Relaxed point defects in YAl3Te6 (P-31c)

Each is one defect in a periodic cell, named by the atoms that it adds and removes. Nearby atoms may have rearranged, and its site needn't be the most stable one. Unless it was free, the lattice is the bulk crystal's, which may come from another functional.

Br in place of one Te atom (Al18BrTe35Y6, charge +1), relaxed in r2SCAN+rVV10:
60
Lattice="12.0155 0 -6.6455 -6.0077 10.4057 -6.6455 6.0077 10.4057 6.6455" pbc="T T T"
Al 9.13 5.289 -8.321
Al 0.009 10.307 -8.303
Al 8.878 15.499 -8.274
Te 10.872 16.34 -6.817
Te 8.633 3.219 -6.717
Te 4.942 5.939 -6.731
Te 10.502 11.74 -6.702
Te -1.548 11.763 -6.691
Te 2.65 13.626 -6.725
Te 9.349 7.246 -6.577
Te 1.575 9.119 -6.578
Te 7.018 14.965 -6.585
Al 3.151 5.166 -4.991
Al 8.846 5.158 -4.976
Y 0.021 6.96 -4.998
Y 11.933 6.963 -5.049
Al 0.026 10.563 -4.968
Al 12.061 10.578 -4.953
Al 2.9 15.56 -4.986
Al 9.103 15.597 -5.003
Y 5.981 17.422 -4.956
Te -1.064 4.545 -3.397
Te 10.923 4.573 -3.406
Br 14.535 6.812 -3.446
Te 2.663 7.255 -3.399
Te -1.516 9.089 -3.372
Te 10.521 9.082 -3.369
Te 4.952 14.962 -3.398
Te 8.653 17.67 -3.41
Te 4.43 19.559 -3.386
Te 7.564 1.375 -3.251
Te 9.385 13.646 -3.288
Te 13.099 16.34 -3.261
Te 3.382 3.22 -3.247
Te 7.064 5.943 -3.225
Te 1.606 11.716 -3.225
Te 13.609 11.775 -3.229
Te -2.659 13.466 -3.231
Te 1.08 16.289 -3.247
Y 6.017 3.499 -1.654
Al 2.858 5.301 -1.689
Y 0.069 13.86 -1.656
Y 12.013 13.924 -1.674
Al 3.148 15.713 -1.656
Al 8.9 15.72 -1.675
Al 9.122 5.322 -1.648
Al 0.048 10.252 -1.63
Al 12.042 10.328 -1.633
Te 10.444 11.782 -0.086
Te 2.668 13.626 -0.065
Te 1.017 4.503 0.027
Te 4.874 5.898 -0.01
Te 9.361 7.261 0.089
Te 1.61 9.07 0.14
Te 13.586 9.13 0.096
Te 7.108 14.95 0.07
Te 3.386 17.662 0.072
Al 3.114 4.824 1.536
Al 12.003 10.609 1.66
Al 2.899 15.584 1.663

Br in place of one Te atom (Al18BrTe35Y6, charge -1), relaxed in r2SCAN+rVV10:
60
Lattice="12.0155 0 -6.6455 -6.0077 10.4057 -6.6455 6.0077 10.4057 6.6455" pbc="T T T"
Al 8.65 15.803 -8.932
Al 9.247 5.322 -8.253
Al -0.007 10.28 -8.302
Te 10.714 16.394 -7.179
Te 7.032 15.137 -6.835
Te 8.633 3.24 -6.702
Te 4.922 5.935 -6.731
Te -1.566 11.689 -6.689
Te 10.523 11.655 -6.66
Te 2.632 13.59 -6.692
Te 1.569 9.085 -6.577
Te 9.708 7.185 -6.474
Al 9.103 15.66 -5.249
Al 3.145 5.127 -4.982
Al 8.965 5.172 -4.953
Y 0.033 6.915 -5.006
Al 2.926 15.55 -4.996
Y 6.002 17.424 -5.045
Al 0.013 10.535 -4.947
Al 12.105 10.49 -4.948
Y 12.475 6.852 -4.665
Te 8.68 17.667 -3.508
Te -1.062 4.495 -3.437
Te 10.95 4.451 -3.354
Te -1.486 9.01 -3.359
Te 9.474 13.742 -3.449
Te 4.98 14.984 -3.409
Te 4.415 19.529 -3.391
Te 2.631 7.154 -3.333
Te 10.578 9.007 -3.35
Te 1.094 16.259 -3.294
Te 7.505 1.417 -3.212
Te 3.375 3.187 -3.229
Te 7.102 5.883 -3.217
Te 1.591 11.698 -3.216
Te 13.587 11.821 -3.244
Te -2.646 13.054 -3.225
Te 13.191 16.423 -3.169
Br 14.395 8.012 -2.985
Y -0.134 13.835 -1.758
Al 8.929 15.733 -1.761
Y 12.043 13.958 -1.698
Al 3.117 15.676 -1.673
Y 5.96 3.519 -1.554
Al 2.785 5.198 -1.568
Al 9.149 5.256 -1.643
Al 0.065 10.204 -1.61
Al 12.059 10.325 -1.646
Te 10.43 11.824 -0.13
Te 2.518 13.656 -0.063
Te 7.142 14.944 0
Te 0.918 4.383 0.063
Te 9.354 7.238 0.058
Te 1.671 9.056 0.114
Te 3.4 17.634 0.056
Te 4.706 5.737 0.19
Te 13.568 9.265 0.198
Al 11.928 10.673 1.702
Al 2.879 15.583 1.673
Al 2.881 4.626 1.833

Br in place of one Te atom (Al18BrTe35Y6, atomic moments summing to 0.5 μB), relaxed in r2SCAN+rVV10:
60
Lattice="12.0155 0 -6.6455 -6.0077 10.4057 -6.6455 6.0077 10.4057 6.6455" pbc="T T T"
Al 9.192 5.282 -8.304
Al -0.015 10.315 -8.295
Al 8.854 15.751 -8.263
Te 10.927 16.344 -6.753
Te 8.67 3.2 -6.718
Te 4.956 5.904 -6.72
Te 10.509 11.709 -6.723
Te -1.564 11.764 -6.686
Te 2.621 13.617 -6.704
Te 1.554 9.099 -6.591
Te 9.563 7.186 -6.545
Te 7.066 14.989 -6.54
Al 3.138 5.137 -5.012
Al 8.976 5.134 -4.973
Y 12.27 6.804 -4.973
Y -0.001 6.931 -5.024
Al 0.007 10.547 -4.98
Al 12.077 10.511 -4.984
Al 2.895 15.568 -4.985
Al 9.139 15.597 -4.981
Y 6.002 17.419 -4.94
Te -1.092 4.505 -3.472
Te 10.999 4.466 -3.374
Te 2.627 7.215 -3.434
Te 10.592 8.983 -3.406
Te -1.509 9.062 -3.37
Te 4.936 14.971 -3.381
Te 8.66 17.663 -3.378
Te 4.415 19.549 -3.377
Te 3.407 3.178 -3.297
Te 7.146 5.905 -3.251
Te 9.425 13.63 -3.286
Te 1.062 16.313 -3.269
Te 7.533 1.396 -3.229
Te 1.564 11.745 -3.246
Te 13.598 11.744 -3.246
Te -2.734 13.727 -3.247
Te 13.127 16.346 -3.212
Br 14.358 7.314 -2.903
Al 2.784 5.231 -1.735
Al 9.181 5.268 -1.661
Al 12.041 10.272 -1.651
Y -0.018 13.886 -1.701
Y 12.053 13.898 -1.666
Al 3.105 15.722 -1.666
Al 8.924 15.693 -1.675
Y 5.987 3.535 -1.635
Al 0.069 10.233 -1.633
Te 0.861 4.339 -0.204
Te 4.771 5.909 -0.072
Te 10.444 11.759 -0.116
Te 2.59 13.642 -0.089
Te 7.104 14.923 0.036
Te 9.408 7.231 0.064
Te 1.677 9.078 0.101
Te 3.36 17.672 0.062
Te 13.578 9.171 0.164
Al 2.844 4.96 1.406
Al 2.859 15.587 1.643
Al 11.973 10.627 1.686

Br in place of one Te atom (Al18BrTe35Y6, charge +1), relaxed in HSE06:
60
Lattice="12.0155 0 -6.6455 -6.0077 10.4057 -6.6455 6.0077 10.4057 6.6455" pbc="T T T"
Al 9.134 5.293 -8.325
Al 0.006 10.304 -8.302
Al 8.87 15.503 -8.27
Te 10.866 16.327 -6.825
Te 8.634 3.237 -6.726
Te 4.932 5.93 -6.743
Te 10.509 11.73 -6.711
Te -1.536 11.761 -6.689
Te 2.653 13.635 -6.738
Te 9.339 7.238 -6.577
Te 1.571 9.126 -6.576
Te 7.028 14.96 -6.568
Al 3.152 5.166 -4.993
Al 8.845 5.16 -4.976
Y 0.017 6.963 -4.998
Y 11.921 6.973 -5.05
Al 0.028 10.561 -4.967
Al 12.06 10.575 -4.954
Al 2.897 15.558 -4.989
Al 9.107 15.598 -5.001
Y 5.983 17.419 -4.959
Br 14.537 6.799 -3.457
Te -1.073 4.547 -3.408
Te 10.913 4.571 -3.41
Te 2.66 7.243 -3.402
Te -1.519 9.099 -3.375
Te 10.524 9.093 -3.373
Te 4.944 14.967 -3.409
Te 8.652 17.661 -3.413
Te 4.442 19.563 -3.399
Te 9.381 13.656 -3.285
Te 7.561 1.368 -3.238
Te 3.376 3.226 -3.249
Te 7.077 5.935 -3.216
Te 1.598 11.712 -3.22
Te 13.597 11.767 -3.225
Te -2.655 13.482 -3.215
Te 1.093 16.289 -3.244
Te 13.104 16.34 -3.249
Y 6.016 3.497 -1.656
Al 2.86 5.298 -1.689
Y 0.08 13.859 -1.655
Y 12.012 13.921 -1.675
Al 3.151 15.712 -1.657
Al 8.892 15.72 -1.675
Al 9.129 5.327 -1.647
Al 0.047 10.25 -1.635
Al 12.044 10.319 -1.632
Te 10.449 11.766 -0.094
Te 2.671 13.638 -0.065
Te 1.029 4.52 0.04
Te 4.867 5.899 -0.015
Te 9.362 7.254 0.099
Te 1.604 9.081 0.133
Te 13.579 9.138 0.112
Te 7.115 14.951 0.078
Te 3.382 17.65 0.076
Al 3.128 4.819 1.538
Al 12.007 10.617 1.663
Al 2.892 15.584 1.666

Br in place of one Te atom (Al18BrTe35Y6, atomic moments summing to 0.5 μB), relaxed in HSE06:
60
Lattice="12.0155 0 -6.6455 -6.0077 10.4057 -6.6455 6.0077 10.4057 6.6455" pbc="T T T"
Al 9.18 5.303 -8.302
Al -0.008 10.314 -8.292
Al 8.857 15.771 -8.258
Te 8.655 3.23 -6.727
Te 4.931 5.887 -6.734
Te 10.525 11.691 -6.716
Te -1.542 11.768 -6.691
Te 2.624 13.644 -6.718
Te 10.926 16.334 -6.748
Te 1.55 9.109 -6.576
Te 9.584 7.187 -6.54
Te 7.067 15.01 -6.544
Al 3.131 5.122 -5.012
Al 8.972 5.149 -4.974
Y 12.281 6.788 -4.989
Y -0.013 6.938 -5.028
Al 12.096 10.503 -4.982
Al 0.015 10.561 -4.974
Al 2.876 15.582 -4.988
Al 9.132 15.599 -4.978
Y 5.995 17.42 -4.942
Te -1.112 4.53 -3.468
Te 10.983 4.48 -3.377
Te 2.608 7.182 -3.433
Te 10.639 8.958 -3.415
Te -1.498 9.079 -3.375
Te 4.908 14.989 -3.39
Te 8.653 17.649 -3.374
Te 4.435 19.565 -3.39
Te 3.412 3.165 -3.303
Te 9.405 13.638 -3.282
Te 1.051 16.312 -3.263
Te 7.54 1.387 -3.217
Te 7.153 5.914 -3.245
Te 13.601 11.741 -3.239
Te 1.562 11.752 -3.235
Te -2.752 13.737 -3.221
Te 13.11 16.351 -3.195
Br 14.406 7.31 -2.934
Y 5.996 3.535 -1.65
Al 2.776 5.201 -1.737
Al 9.183 5.295 -1.66
Al 12.061 10.26 -1.655
Y -0.023 13.883 -1.694
Y 12.04 13.889 -1.674
Al 3.09 15.739 -1.667
Al 8.897 15.684 -1.669
Al 0.078 10.234 -1.634
Te 0.853 4.32 -0.208
Te 4.747 5.888 -0.08
Te 10.462 11.734 -0.124
Te 2.579 13.672 -0.089
Te 9.394 7.243 0.077
Te 1.681 9.082 0.094
Te 7.091 14.922 0.056
Te 3.344 17.674 0.072
Te 13.587 9.161 0.162
Al 2.832 4.94 1.407
Al 11.999 10.627 1.679
Al 2.838 15.602 1.654

Br in place of one Te atom (Al18BrTe35Y6, charge -1), relaxed in HSE06:
60
Lattice="12.0155 0 -6.6455 -6.0077 10.4057 -6.6455 6.0077 10.4057 6.6455" pbc="T T T"
Al 8.645 15.814 -8.943
Al 9.253 5.334 -8.252
Al -0.015 10.283 -8.299
Te 10.704 16.374 -7.202
Te 7.037 15.15 -6.855
Te 8.631 3.257 -6.72
Te 4.908 5.932 -6.741
Te 10.525 11.646 -6.669
Te -1.56 11.688 -6.678
Te 2.628 13.6 -6.706
Te 1.561 9.097 -6.577
Te 9.721 7.177 -6.459
Al 9.098 15.662 -5.26
Al 3.148 5.127 -4.979
Al 8.972 5.167 -4.952
Y 0.031 6.917 -5.004
Al 12.106 10.491 -4.953
Al 2.917 15.546 -4.996
Y 6.004 17.416 -5.049
Al 0.013 10.535 -4.942
Y 12.476 6.859 -4.663
Te 8.683 17.656 -3.517
Te -1.077 4.497 -3.443
Te -1.482 9.017 -3.357
Te 10.602 8.998 -3.362
Te 9.463 13.76 -3.45
Te 4.965 14.994 -3.41
Te 4.432 19.529 -3.405
Te 10.962 4.476 -3.349
Te 2.623 7.138 -3.327
Te 1.097 16.262 -3.287
Te 7.494 1.418 -3.199
Te 3.377 3.192 -3.233
Te 7.114 5.871 -3.215
Te 1.587 11.693 -3.214
Te 13.585 11.805 -3.239
Te -2.62 13.052 -3.205
Te 13.198 16.412 -3.161
Br 14.377 8.016 -2.967
Y -0.12 13.825 -1.759
Al 8.921 15.736 -1.761
Y 12.036 13.953 -1.701
Al 3.111 15.677 -1.673
Y 5.954 3.522 -1.55
Al 2.784 5.189 -1.564
Al 9.155 5.26 -1.643
Al 0.067 10.207 -1.613
Al 12.054 10.324 -1.646
Te 10.435 11.817 -0.129
Te 2.525 13.661 -0.069
Te 7.153 14.943 0.012
Te 0.918 4.414 0.084
Te 9.363 7.225 0.067
Te 1.655 9.054 0.11
Te 3.406 17.621 0.06
Te 4.691 5.732 0.191
Te 13.558 9.269 0.201
Al 11.932 10.681 1.701
Al 2.873 15.58 1.671
Al 2.89 4.606 1.84
